Relaxed crystal structures

Bi2WO6 (Pca21), relaxed in HSEsol:
{"group": "Pca2_1", "cell": {"a": 5.419, "b": 16.449, "c": 5.443}, "sites": [["Bi", "4a", 0.5244, 0.4232, 0.9635], ["Bi", "4a", 0.4765, 0.0767, 0.971], ["W", "4a", 0.0031, 0.2497, 0.0039], ["O", "4a", 0.0739, 0.1423, 0.0801], ["O", "4a", 0.2656, 0.0009, 0.2568], ["O", "4a", 0.2341, 0.501, 0.2487], ["O", "4a", 0.7233, 0.2301, 0.2744], ["O", "4a", 0.234, 0.2694, 0.315], ["O", "4a", 0.5776, 0.357, 0.5711]]}

Cs2TiW3O12 (R3m), relaxed in r2SCAN:
{"group": "R3m", "cell": {"a": 7.283, "c": 17.731}, "sites": [["Ti", "3a", 0, 0, 0.9941], ["W", "9b", 0.8341, 0.1659, 0.1643], ["Cs", "3a", 0, 0, 0.3685], ["Cs", "3a", 0, 0, 0.6265], ["O", "9b", 0.8759, 0.1241, 0.0648], ["O", "9b", 0.1245, 0.8755, 0.9342], ["O", "9b", 0.1232, 0.8768, 0.1874], ["O", "9b", 0.8768, 0.1232, 0.8117]]}

Tl2WO6 (Pbcn), relaxed in r2SCAN:
{"group": "Pbcn", "cell": {"a": 4.954, "b": 17.826, "c": 5.344}, "sites": [["W", "4c", 0, 0.3921, 0.25], ["Tl", "4c", 0, 0.0628, 0.25], ["Tl", "4c", 0, 0.7335, 0.25], ["O", "8d", 0.2423, 0.4602, 0.3833], ["O", "8d", 0.2161, 0.3723, 0.9619], ["O", "8d", 0.2104, 0.309, 0.4214]]}

Tl2WO6 (P21/c), relaxed in r2SCAN:
{"group": "P2_1/n", "cell": {"a": 17.554, "b": 5.337, "c": 5.05, "beta": 94.14}, "sites": [["W", "4e", 0.3934, 0.2662, -0.0022], ["Tl", "4e", 0.0696, 0.2359, 0.016], ["Tl", "4e", 0.7371, 0.2282, -0.027], ["O", "4e", 0.4667, 0.3805, 0.2639], ["O", "4e", 0.4556, 0.1194, 0.7826], ["O", "4e", 0.3669, 0.9931, 0.2448], ["O", "4e", 0.375, 0.5641, 0.8206], ["O", "4e", 0.3196, 0.4778, 0.2595], ["O", "4e", 0.299, 0.1298, 0.8301]]}
